Relaxed structures from a DFT study of HBr adsorbed on amorphous Si3N4 with 4.3 NH2 and 4.3 NH per nm²

They can include metastable forms and reference structures, such as a clean host or a free molecule. Learned potentials proposed many of the starting structures, and made any amorphous part.

A slab (BrH29N46Si31), relaxed in r2SCAN+rVV10 with the first 39 atoms held:
107
Lattice="10.7284 0 0 0.5929 10.8538 0 0 0 26" pbc="T T F"
H 2.188 4.547 5
H 5.754 2.33 5.18
H 10.494 4.261 5.169
H 3.997 7.335 5.398
H 6.981 8.052 5.417
H 3.483 2.948 5.589
H 6.258 10.457 5.727
H 5.228 4.859 5.786
Si 1.007 4.577 5.898
H 1.956 8.568 6.009
H 10.335 1.802 6.179
N 3.734 6.919 6.282
Si 5.192 1.868 6.478
N 3.711 2.662 6.536
N 8.811 6.255 6.483
H 2.967 10.382 6.474
N 5.474 0.144 6.553
H 8.732 0.884 6.606
H 11.187 8.916 6.608
N 0.959 6.191 6.706
Si 7.428 7.49 6.714
N 8.138 0.096 6.828
Si 4.791 5.75 6.882
Si 2.231 7.385 6.867
N 10.335 8.554 7.019
N 1.193 3.546 7.276
Si 10.277 6.88 7.401
N 3.258 10.443 7.433
Si 10.619 2.415 7.501
N 6.178 6.616 7.522
Si 6.697 0.455 7.707
N 6.376 2.136 7.84
Si 2.889 3.427 7.774
Si 9.291 9.658 7.783
Si 8.696 4.95 7.914
N 7.897 8.588 7.904
N 9.094 3.269 7.985
N 3.942 4.813 8.137
N 2.371 7.853 8.543
Si 2.263 0.796 8.616
N 0.542 1.143 8.568
Si 3.484 9.259 8.632
Si 7.492 3.039 8.821
N 9.799 5.961 8.788
N 7.268 4.745 8.878
N 3.083 2.269 9.001
N 4.979 8.623 9
Si 6.635 8.92 9.042
Si 6.427 6.207 9.219
N 7.106 10.537 9.346
N 9.652 10.511 9.305
Si 3.913 5.098 9.818
N 3.429 10.562 9.803
Si 10.525 0.26 9.902
Si 1.963 7.066 10.105
N 7.028 7.598 10.111
N 5.012 6.277 10.246
N 2.289 5.338 10.265
N 7.749 2.482 10.446
Si 10.025 5.744 10.451
Si 8.441 10.29 10.505
Si 3.618 2.454 10.635
Si 4.71 7.942 10.624
N 0.975 9.675 10.61
N 4.621 3.802 10.663
N 10.517 4.117 10.84
N 11.111 7.041 10.769
N 3.039 7.991 11.14
N 4.724 1.275 11.22
N 10.451 1.351 11.271
Si 9.426 2.777 11.288
N 8.983 8.84 11.347
Si 4.362 10.699 11.266
Si 6.442 1.679 11.413
Si 1.456 4.264 11.407
Si 10.651 8.567 11.431
N 8.679 5.999 11.485
N 2.197 2.684 11.59
H 4.854 4.172 11.576
Si 7.923 7.514 11.563
N 5.255 9.284 11.588
N 7.326 0.318 11.851
Si 2.148 9.363 11.853
Si 1.236 1.386 12.258
H 8.642 5.376 12.283
N 2.94 10.836 12.316
H 5.782 9.15 12.442
H 7.588 0.08 12.81
N 8.959 3.203 12.908
N 0.865 8.813 12.873
N 6.306 2.631 12.995
H 6.993 3.4 13.028
N 1.63 4.978 12.956
H 1.397 5.951 13.087
N 7.125 7.687 13.071
H 5.364 2.932 13.224
H 9.744 3.652 13.371
H 8.721 2.414 13.521
H 6.655 6.923 13.532
H 0.915 8.25 13.707
H 7.521 8.328 13.746
N 0.727 1.796 13.841
H 6.639 1.977 13.782
H 1.413 4.418 13.768
H 10.591 1.37 14.165
H 1.431 1.659 14.556
Br 7.799 0.726 15.056

A slab (BrH29N46Si31), relaxed in r2SCAN+rVV10 with the first 39 atoms held:
107
Lattice="10.7284 0 0 0.5929 10.8538 0 0 0 26" pbc="T T F"
H 2.188 4.547 5
H 5.754 2.33 5.18
H 10.494 4.261 5.169
H 3.997 7.335 5.398
H 6.981 8.052 5.417
H 3.483 2.948 5.589
H 6.258 10.457 5.727
H 5.228 4.859 5.786
Si 1.007 4.577 5.898
H 1.956 8.568 6.009
H 10.335 1.802 6.179
N 3.734 6.919 6.282
Si 5.192 1.868 6.478
N 3.711 2.662 6.536
N 8.811 6.255 6.483
H 2.967 10.382 6.474
N 5.474 0.144 6.553
H 8.732 0.884 6.606
H 11.187 8.916 6.608
N 0.959 6.191 6.706
Si 7.428 7.49 6.714
N 8.138 0.096 6.828
Si 4.791 5.75 6.882
Si 2.231 7.385 6.867
N 10.335 8.554 7.019
N 1.193 3.546 7.276
Si 10.277 6.88 7.401
N 3.258 10.443 7.433
Si 10.619 2.415 7.501
N 6.178 6.616 7.522
Si 6.697 0.455 7.707
N 6.376 2.136 7.84
Si 2.889 3.427 7.774
Si 9.291 9.658 7.783
Si 8.696 4.95 7.914
N 7.897 8.588 7.904
N 9.094 3.269 7.985
N 3.942 4.813 8.137
N 2.371 7.853 8.543
Si 2.26 0.79 8.622
N 0.541 1.139 8.555
Si 3.494 9.254 8.622
Si 7.494 3.032 8.846
N 9.795 5.973 8.789
N 7.276 4.746 8.889
N 3.073 2.256 9
N 4.984 8.623 8.992
Si 6.639 8.922 9.039
Si 6.424 6.202 9.221
N 7.098 10.535 9.337
N 9.642 10.533 9.305
Si 3.929 5.077 9.827
N 3.411 10.537 9.82
Si 10.508 0.302 9.889
Si 1.992 7.031 10.086
N 7.001 7.607 10.134
N 5.008 6.275 10.24
N 2.301 5.319 10.272
Si 10.023 5.734 10.445
N 7.789 2.481 10.466
Si 8.415 10.341 10.504
Si 3.653 2.451 10.628
N 4.649 3.781 10.597
Si 4.743 7.937 10.617
N 0.952 9.703 10.606
N 10.516 4.115 10.818
N 0.408 7.031 10.753
N 3.042 7.981 11.118
N 4.743 1.27 11.231
N 10.482 1.365 11.266
Si 9.425 2.778 11.291
Si 10.633 8.554 11.305
N 8.991 8.851 11.299
Si 4.397 10.712 11.272
Si 1.444 4.257 11.409
H 5.105 3.991 11.484
N 8.717 6.029 11.511
Si 6.457 1.761 11.553
N 2.23 2.709 11.598
Si 7.93 7.53 11.572
N 5.232 9.271 11.612
Si 2.214 9.394 11.72
N 7.307 0.322 11.876
Si 1.262 1.415 12.255
H 8.592 5.345 12.25
N 2.934 10.837 12.308
H 5.868 9.161 12.397
H 7.683 0.055 12.793
N 6.212 2.877 12.824
N 9.032 3.169 12.935
N 0.919 8.699 12.857
N 1.454 4.965 12.985
N 7.169 7.776 13.083
H 7.009 3.377 13.193
H 0.698 5.597 13.208
H 9.886 3.443 13.415
H 1.153 7.846 13.357
H 8.685 2.372 13.47
H 5.534 2.639 13.532
H 11.195 9.367 13.528
H 6.665 7.044 13.56
H 1.542 4.29 13.734
H 7.683 8.358 13.74
N 0.785 1.805 13.852
H 10.701 1.287 14.195
H 1.528 1.688 14.531
Br 9.542 10.409 14.675

A slab (BrH29N46Si31), relaxed in r2SCAN+rVV10 with the first 39 atoms held:
107
Lattice="10.7284 0 0 0.5929 10.8538 0 0 0 26" pbc="T T F"
H 2.188 4.547 5
H 5.754 2.33 5.18
H 10.494 4.261 5.169
H 3.997 7.335 5.398
H 6.981 8.052 5.417
H 3.483 2.948 5.589
H 6.258 10.457 5.727
H 5.228 4.859 5.786
Si 1.007 4.577 5.898
H 1.956 8.568 6.009
H 10.335 1.802 6.179
N 3.734 6.919 6.282
Si 5.192 1.868 6.478
N 3.711 2.662 6.536
N 8.811 6.255 6.483
H 2.967 10.382 6.474
N 5.474 0.144 6.553
H 8.732 0.884 6.606
H 11.187 8.916 6.608
N 0.959 6.191 6.706
Si 7.428 7.49 6.714
N 8.138 0.096 6.828
Si 4.791 5.75 6.882
Si 2.231 7.385 6.867
N 10.335 8.554 7.019
N 1.193 3.546 7.276
Si 10.277 6.88 7.401
N 3.258 10.443 7.433
Si 10.619 2.415 7.501
N 6.178 6.616 7.522
Si 6.697 0.455 7.707
N 6.376 2.136 7.84
Si 2.889 3.427 7.774
Si 9.291 9.658 7.783
Si 8.696 4.95 7.914
N 7.897 8.588 7.904
N 9.094 3.269 7.985
N 3.942 4.813 8.137
N 2.371 7.853 8.543
Si 2.261 0.794 8.616
N 0.539 1.138 8.563
Si 3.486 9.26 8.629
Si 7.495 3.03 8.838
N 9.803 5.96 8.787
N 7.273 4.741 8.89
N 3.078 2.26 8.995
N 4.979 8.625 9
Si 6.638 8.917 9.04
Si 6.425 6.2 9.217
N 7.101 10.531 9.342
N 9.645 10.519 9.314
Si 3.919 5.097 9.822
N 3.424 10.558 9.809
Si 10.522 0.27 9.898
Si 1.964 7.066 10.099
N 7.037 7.59 10.101
N 5.013 6.283 10.249
N 2.292 5.344 10.266
Si 10.037 5.739 10.449
N 7.786 2.464 10.459
Si 8.423 10.336 10.508
Si 3.653 2.447 10.619
N 4.634 3.792 10.596
Si 4.701 7.944 10.618
N 0.962 9.685 10.614
N 10.529 4.112 10.833
N 11.11 7.051 10.758
N 3.032 7.992 11.141
N 4.739 1.268 11.238
N 10.477 1.354 11.273
Si 9.431 2.774 11.278
Si 4.377 10.706 11.264
Si 1.469 4.26 11.396
Si 10.637 8.572 11.413
N 8.962 8.863 11.371
Si 6.447 1.772 11.543
H 5.08 4.028 11.475
N 8.722 6.019 11.509
Si 7.922 7.509 11.545
N 2.223 2.693 11.577
N 5.257 9.277 11.59
Si 2.146 9.367 11.834
N 7.377 0.385 11.889
Si 1.268 1.4 12.227
H 8.597 5.33 12.242
N 2.94 10.831 12.318
H 5.784 9.123 12.443
H 7.913 10.702 12.742
N 6.195 2.841 12.852
N 9.004 3.193 12.914
N 0.859 8.801 12.877
N 1.613 4.971 12.958
N 7.057 7.654 13.043
H 1.269 5.913 13.075
H 6.905 3.467 13.198
H 6.46 6.885 13.321
H 8.572 2.426 13.421
H 5.348 2.803 13.392
H 9.85 3.429 13.424
H 0.99 8.094 13.588
H 1.36 4.386 13.743
N 0.793 1.84 13.834
H 7.636 7.927 13.827
H 10.734 1.308 14.186
H 1.553 1.729 14.496
Br 9.619 10.004 14.946
H 8.728 10.43 15.978

A slab (BrH29N46Si31), relaxed in r2SCAN+rVV10 with the first 39 atoms held:
107
Lattice="10.7284 0 0 0.5929 10.8538 0 0 0 26" pbc="T T F"
H 2.188 4.547 5
H 5.754 2.33 5.18
H 10.494 4.261 5.169
H 3.997 7.335 5.398
H 6.981 8.052 5.417
H 3.483 2.948 5.589
H 6.258 10.457 5.727
H 5.228 4.859 5.786
Si 1.007 4.577 5.898
H 1.956 8.568 6.009
H 10.335 1.802 6.179
N 3.734 6.919 6.282
Si 5.192 1.868 6.478
N 3.711 2.662 6.536
N 8.811 6.255 6.483
H 2.967 10.382 6.474
N 5.474 0.144 6.553
H 8.732 0.884 6.606
H 11.187 8.916 6.608
N 0.959 6.191 6.706
Si 7.428 7.49 6.714
N 8.138 0.096 6.828
Si 4.791 5.75 6.882
Si 2.231 7.385 6.867
N 10.335 8.554 7.019
N 1.193 3.546 7.276
Si 10.277 6.88 7.401
N 3.258 10.443 7.433
Si 10.619 2.415 7.501
N 6.178 6.616 7.522
Si 6.697 0.455 7.707
N 6.376 2.136 7.84
Si 2.889 3.427 7.774
Si 9.291 9.658 7.783
Si 8.696 4.95 7.914
N 7.897 8.588 7.904
N 9.094 3.269 7.985
N 3.942 4.813 8.137
N 2.371 7.853 8.543
Si 2.262 0.795 8.616
N 0.54 1.139 8.563
Si 3.485 9.261 8.63
Si 7.496 3.029 8.839
N 9.802 5.962 8.787
N 7.274 4.741 8.893
N 3.077 2.263 8.999
N 4.979 8.626 8.999
Si 6.637 8.918 9.039
Si 6.423 6.201 9.216
N 7.103 10.531 9.342
N 9.646 10.52 9.314
Si 3.919 5.098 9.821
N 3.425 10.559 9.807
Si 10.525 0.268 9.899
Si 1.965 7.071 10.101
N 7.033 7.591 10.101
N 5.012 6.284 10.247
N 2.295 5.347 10.269
Si 10.038 5.744 10.448
N 7.785 2.459 10.458
Si 8.425 10.334 10.508
Si 3.655 2.449 10.623
N 4.637 3.795 10.602
Si 4.701 7.945 10.617
N 0.965 9.683 10.613
N 10.527 4.11 10.819
N 11.112 7.053 10.759
N 3.034 7.996 11.141
N 4.739 1.267 11.236
N 10.48 1.358 11.271
Si 9.429 2.774 11.274
Si 4.375 10.706 11.263
Si 1.46 4.26 11.383
Si 10.639 8.575 11.423
N 8.963 8.859 11.367
Si 6.448 1.767 11.546
H 5.06 4.054 11.485
N 8.735 6.028 11.519
Si 7.92 7.509 11.543
N 2.227 2.702 11.585
N 5.258 9.278 11.589
Si 2.144 9.368 11.841
N 7.383 0.382 11.892
Si 1.268 1.402 12.227
H 8.578 5.313 12.223
N 2.94 10.836 12.316
H 5.786 9.135 12.443
H 7.871 10.677 12.726
N 6.208 2.796 12.889
N 8.995 3.222 12.898
N 0.86 8.811 12.877
N 1.566 4.987 12.951
H 1.162 5.91 13.039
N 7.031 7.65 13.028
H 6.837 3.543 13.131
H 6.302 6.967 13.205
H 5.3 2.871 13.316
H 8.484 2.51 13.408
H 9.842 3.41 13.427
H 0.973 8.146 13.628
H 1.274 4.395 13.72
N 0.782 1.845 13.831
H 7.613 7.726 13.852
H 10.737 1.291 14.179
Br 4.171 5.488 14.32
H 1.542 1.761 14.496
H 5.325 5.638 15.156

A slab (BrH29N46Si31), relaxed in r2SCAN+rVV10 with the first 39 atoms held:
107
Lattice="10.7284 0 0 0.5929 10.8538 0 0 0 26" pbc="T T F"
H 2.188 4.547 5
H 5.754 2.33 5.18
H 10.494 4.261 5.169
H 3.997 7.335 5.398
H 6.981 8.052 5.417
H 3.483 2.948 5.589
H 6.258 10.457 5.727
H 5.228 4.859 5.786
Si 1.007 4.577 5.898
H 1.956 8.568 6.009
H 10.335 1.802 6.179
N 3.734 6.919 6.282
Si 5.192 1.868 6.478
N 3.711 2.662 6.536
N 8.811 6.255 6.483
H 2.967 10.382 6.474
N 5.474 0.144 6.553
H 8.732 0.884 6.606
H 11.187 8.916 6.608
N 0.959 6.191 6.706
Si 7.428 7.49 6.714
N 8.138 0.096 6.828
Si 4.791 5.75 6.882
Si 2.231 7.385 6.867
N 10.335 8.554 7.019
N 1.193 3.546 7.276
Si 10.277 6.88 7.401
N 3.258 10.443 7.433
Si 10.619 2.415 7.501
N 6.178 6.616 7.522
Si 6.697 0.455 7.707
N 6.376 2.136 7.84
Si 2.889 3.427 7.774
Si 9.291 9.658 7.783
Si 8.696 4.95 7.914
N 7.897 8.588 7.904
N 9.094 3.269 7.985
N 3.942 4.813 8.137
N 2.371 7.853 8.543
Si 2.259 0.795 8.614
N 0.537 1.136 8.561
Si 3.485 9.26 8.628
Si 7.496 3.029 8.838
N 9.803 5.96 8.787
N 7.274 4.74 8.891
N 3.074 2.26 8.996
N 4.979 8.627 9
Si 6.639 8.916 9.039
Si 6.424 6.199 9.215
N 7.101 10.53 9.344
N 9.643 10.518 9.318
Si 3.917 5.099 9.823
N 3.421 10.558 9.807
Si 10.523 0.267 9.898
Si 1.961 7.069 10.101
N 7.04 7.587 10.095
N 5.013 6.285 10.247
N 2.29 5.348 10.265
N 7.789 2.46 10.458
Si 10.039 5.742 10.45
Si 8.421 10.339 10.513
Si 3.652 2.45 10.619
N 4.629 3.795 10.597
Si 4.699 7.944 10.614
N 0.963 9.683 10.614
N 10.531 4.113 10.832
N 11.107 7.058 10.76
N 3.033 7.993 11.141
N 4.742 1.269 11.23
N 10.48 1.354 11.27
Si 9.435 2.775 11.275
Si 4.383 10.706 11.251
Si 1.47 4.264 11.397
Si 10.634 8.578 11.426
N 8.955 8.864 11.381
Si 6.447 1.778 11.54
H 5.074 4.019 11.482
N 8.727 6.022 11.513
Si 7.917 7.506 11.543
N 2.223 2.694 11.58
N 5.265 9.278 11.582
Si 2.146 9.365 11.837
N 7.381 0.392 11.902
Si 1.269 1.401 12.224
H 8.583 5.322 12.232
N 2.949 10.831 12.315
H 5.746 9.12 12.462
H 7.816 10.665 12.713
N 6.185 2.876 12.825
N 9.007 3.194 12.911
N 0.861 8.816 12.878
N 1.615 4.979 12.955
N 7.023 7.623 13.03
H 1.296 5.929 13.071
H 6.922 3.459 13.191
H 6.374 6.873 13.234
H 8.574 2.425 13.413
H 5.401 2.738 13.443
H 9.857 3.422 13.42
H 0.968 8.15 13.629
N 0.788 1.827 13.833
H 1.374 4.404 13.75
H 7.602 7.776 13.846
H 10.753 1.26 14.182
H 1.553 1.748 14.495
Br 4.089 0.213 14.868
H 4.961 0.392 15.985

A slab (BrH29N46Si31), relaxed in r2SCAN+rVV10 with the first 39 atoms held:
107
Lattice="10.7284 0 0 0.5929 10.8538 0 0 0 26" pbc="T T F"
H 2.188 4.547 5
H 5.754 2.33 5.18
H 10.494 4.261 5.169
H 3.997 7.335 5.398
H 6.981 8.052 5.417
H 3.483 2.948 5.589
H 6.258 10.457 5.727
H 5.228 4.859 5.786
Si 1.007 4.577 5.898
H 1.956 8.568 6.009
H 10.335 1.802 6.179
N 3.734 6.919 6.282
Si 5.192 1.868 6.478
N 3.711 2.662 6.536
N 8.811 6.255 6.483
H 2.967 10.382 6.474
N 5.474 0.144 6.553
H 8.732 0.884 6.606
H 11.187 8.916 6.608
N 0.959 6.191 6.706
Si 7.428 7.49 6.714
N 8.138 0.096 6.828
Si 4.791 5.75 6.882
Si 2.231 7.385 6.867
N 10.335 8.554 7.019
N 1.193 3.546 7.276
Si 10.277 6.88 7.401
N 3.258 10.443 7.433
Si 10.619 2.415 7.501
N 6.178 6.616 7.522
Si 6.697 0.455 7.707
N 6.376 2.136 7.84
Si 2.889 3.427 7.774
Si 9.291 9.658 7.783
Si 8.696 4.95 7.914
N 7.897 8.588 7.904
N 9.094 3.269 7.985
N 3.942 4.813 8.137
N 2.371 7.853 8.543
Si 2.264 0.794 8.617
N 0.543 1.146 8.569
Si 3.489 9.262 8.634
Si 7.492 3.033 8.842
N 9.804 5.964 8.789
N 7.277 4.746 8.894
N 3.085 2.264 8.996
N 4.98 8.632 9.006
Si 6.637 8.918 9.045
Si 6.424 6.208 9.219
N 7.104 10.531 9.339
N 9.646 10.527 9.312
Si 3.935 5.094 9.819
N 3.42 10.561 9.81
Si 10.523 0.268 9.901
Si 1.963 7.086 10.101
N 7.031 7.594 10.112
N 5.003 6.295 10.221
N 2.302 5.35 10.271
N 7.779 2.469 10.465
Si 10.014 5.765 10.452
Si 8.424 10.331 10.507
Si 3.68 2.449 10.612
N 4.649 3.803 10.627
Si 4.702 7.943 10.632
N 0.961 9.682 10.614
N 10.507 4.117 10.825
N 0.387 7.045 10.781
N 3.026 8.004 11.134
N 4.739 1.261 11.23
Si 1.439 4.211 11.249
N 10.48 1.366 11.274
Si 9.398 2.762 11.293
Si 4.373 10.704 11.267
Si 10.635 8.58 11.433
N 8.966 8.858 11.358
N 8.729 6.038 11.536
Si 6.444 1.771 11.562
N 2.228 2.712 11.557
H 4.923 4.121 11.558
Si 7.904 7.522 11.574
N 5.246 9.28 11.601
Si 2.143 9.372 11.846
N 7.375 0.377 11.883
Si 1.268 1.411 12.221
H 8.554 5.309 12.224
N 2.929 10.85 12.315
H 5.781 9.123 12.452
H 7.91 10.699 12.739
N 6.225 2.757 12.935
N 8.985 3.24 12.899
N 1.468 4.97 12.941
N 0.859 8.821 12.881
H 6.674 3.654 13.037
H 0.926 5.833 12.972
N 7.041 7.699 13.048
H 2.468 5.202 13.235
H 5.299 2.822 13.334
H 6.314 7.023 13.297
H 8.296 2.683 13.392
H 9.81 3.297 13.484
H 1.102 4.3 13.622
H 0.966 8.204 13.671
N 0.818 1.942 13.814
Br 4.445 5.532 13.835
H 7.613 7.88 13.862
H 10.784 1.409 14.218
H 1.599 1.886 14.461
